Relaxed structures: Pmn21 Cu2HgSiSe4(010) on Fd-3m Si(111)

1 cell of Cu2HgSiSe4(010) on 4 of Si(111), with [001] along [1-21]; the film is strained by +1.2% and −4.0% in the plane and +1.8% along its normal. The learned potential PET-MAD placed the film on the substrate, for up to three pairs of terminations. DFT then relaxed up to 6 Å on each side of the interface, with the rest of the substrate held and the rest of the film rigid, and the same atoms of each slab alone.

The interface (16 Cu, 4 H, 8 Hg, 32 Se and 72 Si atoms), relaxed in r2SCAN+rVV10:
132
Lattice="0 6.6516 0 -7.6806 0 0 0 0 67.2" pbc="T T F"
H -7.669 0.006 7.61
H -3.829 0.006 7.61
H -5.749 3.332 7.61
H -1.909 3.332 7.61
Si -7.672 0.004 9.104
Si -3.832 0.004 9.104
Si -5.752 3.33 9.104
Si -1.912 3.33 9.104
Si -5.753 1.111 9.86
Si -1.913 1.111 9.86
Si -7.673 4.437 9.86
Si -3.833 4.437 9.86
Si -5.751 1.112 12.209
Si -1.911 1.112 12.209
Si -7.671 4.438 12.209
Si -3.831 4.438 12.209
Si -7.671 2.22 12.989
Si -3.831 2.22 12.989
Si -5.751 5.546 12.989
Si -1.911 5.546 12.989
Si -3.84 2.217 15.336
Si 0 2.217 15.336
Si -5.76 5.543 15.336
Si -1.92 5.543 15.336
Si -3.84 0 16.12
Si 0 0 16.12
Si -5.76 3.326 16.12
Si -1.92 3.326 16.12
Si -3.84 0 18.471
Si 0 0 18.471
Si -5.76 3.326 18.471
Si -1.92 3.326 18.471
Si -5.76 1.109 19.255
Si -1.92 1.109 19.255
Si -3.84 4.434 19.255
Si 0 4.434 19.255
Si -5.76 1.109 21.607
Si -1.92 1.109 21.607
Si -3.84 4.434 21.607
Si 0 4.434 21.607
Si -3.84 2.217 22.391
Si 0 2.217 22.391
Si -5.76 5.543 22.391
Si -1.92 5.543 22.391
Si -3.84 2.217 24.742
Si 0 2.217 24.742
Si -5.76 5.543 24.742
Si -1.92 5.543 24.742
Si -3.84 0 25.526
Si 0 0 25.526
Si -5.76 3.326 25.526
Si -1.92 3.326 25.526
Si -3.817 0 27.891
Si -5.795 3.317 27.872
Si -1.962 3.312 27.87
Si -7.667 6.646 27.894
Si -3.885 4.427 28.645
Si -0.052 4.41 28.635
Si -5.733 1.11 28.682
Si -1.891 1.116 28.71
Si -3.935 4.537 30.983
Si -0.097 4.514 30.971
Si -5.714 1.047 31.059
Si -1.873 1.068 31.108
Si -7.589 2.281 31.682
Si -3.791 2.297 31.675
Si -5.898 5.514 31.892
Si -2.018 5.52 31.916
Cu -6.552 5.077 34.042
Cu -2.744 5.235 34.042
Se -7.032 2.677 34.129
Se -3.403 2.797 34.068
Si -5.133 1.73 35.184
Se -4.719 6.138 35.177
Hg -1.413 1.555 35.536
Se -0.916 5.64 35.52
Se -5.064 2.388 37.393
Hg -4.978 5.029 37.567
Si -1.112 5.109 37.748
Se -1.2 2.801 37.904
Cu -6.928 1.73 38.774
Cu -3.163 1.709 38.757
Se -7.036 5.985 38.919
Se -2.887 5.984 38.919
Se -6.733 2.658 41.003
Se -3.196 2.657 40.999
Cu -6.904 5.044 41.143
Cu -3.016 5.037 41.147
Se -4.965 6.148 41.985
Si -4.962 1.789 42.163
Hg -1.129 1.722 42.412
Se -1.121 5.717 42.434
Se -4.965 2.391 44.381
Hg -4.962 5.045 44.412
Si -1.12 5.116 44.651
Se -1.126 2.825 44.837
Cu -6.857 1.712 45.671
Cu -3.067 1.714 45.669
Se -7.036 5.985 45.817
Se -2.887 5.984 45.817
Se -6.733 2.658 47.9
Se -3.196 2.657 47.896
Cu -6.904 5.044 48.041
Cu -3.016 5.037 48.045
Se -4.965 6.148 48.883
Si -4.962 1.789 49.06
Hg -1.129 1.722 49.309
Se -1.121 5.717 49.332
Se -4.965 2.391 51.279
Hg -4.962 5.045 51.309
Si -1.12 5.116 51.549
Se -1.126 2.825 51.735
Cu -6.857 1.712 52.569
Cu -3.067 1.714 52.567
Se -7.036 5.985 52.714
Se -2.887 5.984 52.714
Se -6.733 2.658 54.798
Se -3.196 2.657 54.794
Cu -6.904 5.044 54.938
Cu -3.016 5.037 54.942
Se -4.962 6.154 55.735
Si -4.965 1.789 55.911
Se -1.121 5.713 56.239
Hg -1.128 1.753 56.369
Se -4.967 2.486 58.072
Hg -4.958 5.203 58.212
Si -1.12 5.164 58.482
Cu -6.967 1.478 58.723
Cu -2.964 1.474 58.715
Se -1.125 2.891 58.919
Se -7.037 6 59.638
Se -2.884 5.999 59.642

The strained slab of Pmn21 Cu2HgSiSe4(010) alone (16 Cu, 8 Hg, 32 Se and 8 Si atoms), relaxed in r2SCAN+rVV10:
64
Lattice="0 6.6516 0 -7.6806 0 0 0 0 40.32" pbc="T T F"
Se -6.757 2.675 7.377
Se -3.229 2.674 7.377
Se -4.994 6.217 8.113
Cu -6.826 4.807 8.299
Cu -3.162 4.807 8.297
Si -4.993 1.852 8.546
Hg -1.152 1.887 8.805
Se -1.154 5.818 8.932
Hg -4.994 5.107 10.67
Se -4.995 2.405 10.784
Si -1.154 5.11 11.095
Se -1.154 2.822 11.285
Cu -6.871 1.711 12.078
Cu -3.117 1.708 12.073
Se -7.068 5.983 12.221
Se -2.92 5.982 12.221
Se -6.765 2.656 14.305
Se -3.229 2.655 14.3
Cu -6.936 5.043 14.445
Cu -3.049 5.036 14.449
Se -4.998 6.147 15.287
Si -4.995 1.788 15.465
Hg -1.161 1.72 15.714
Se -1.154 5.715 15.736
Se -4.998 2.389 17.683
Hg -4.995 5.043 17.714
Si -1.152 5.115 17.953
Se -1.158 2.823 18.139
Cu -6.89 1.71 18.973
Cu -3.1 1.712 18.971
Se -7.068 5.983 19.119
Se -2.92 5.982 19.119
Se -6.765 2.656 21.202
Se -3.229 2.655 21.198
Cu -6.936 5.043 21.343
Cu -3.049 5.036 21.347
Se -4.998 6.147 22.184
Si -4.995 1.788 22.362
Hg -1.161 1.72 22.611
Se -1.154 5.715 22.634
Se -4.998 2.389 24.581
Hg -4.995 5.043 24.611
Si -1.152 5.115 24.851
Se -1.158 2.823 25.037
Cu -6.89 1.71 25.871
Cu -3.1 1.712 25.869
Se -7.068 5.983 26.016
Se -2.92 5.982 26.016
Se -6.765 2.656 28.1
Se -3.229 2.655 28.096
Cu -6.936 5.043 28.24
Cu -3.049 5.036 28.244
Se -4.994 6.153 29.036
Si -4.997 1.787 29.212
Se -1.153 5.712 29.541
Hg -1.161 1.751 29.671
Se -5 2.484 31.374
Hg -4.99 5.202 31.514
Si -1.152 5.163 31.784
Cu -7 1.477 32.025
Cu -2.997 1.473 32.017
Se -1.157 2.89 32.221
Se -7.07 5.999 32.94
Se -2.916 5.997 32.944
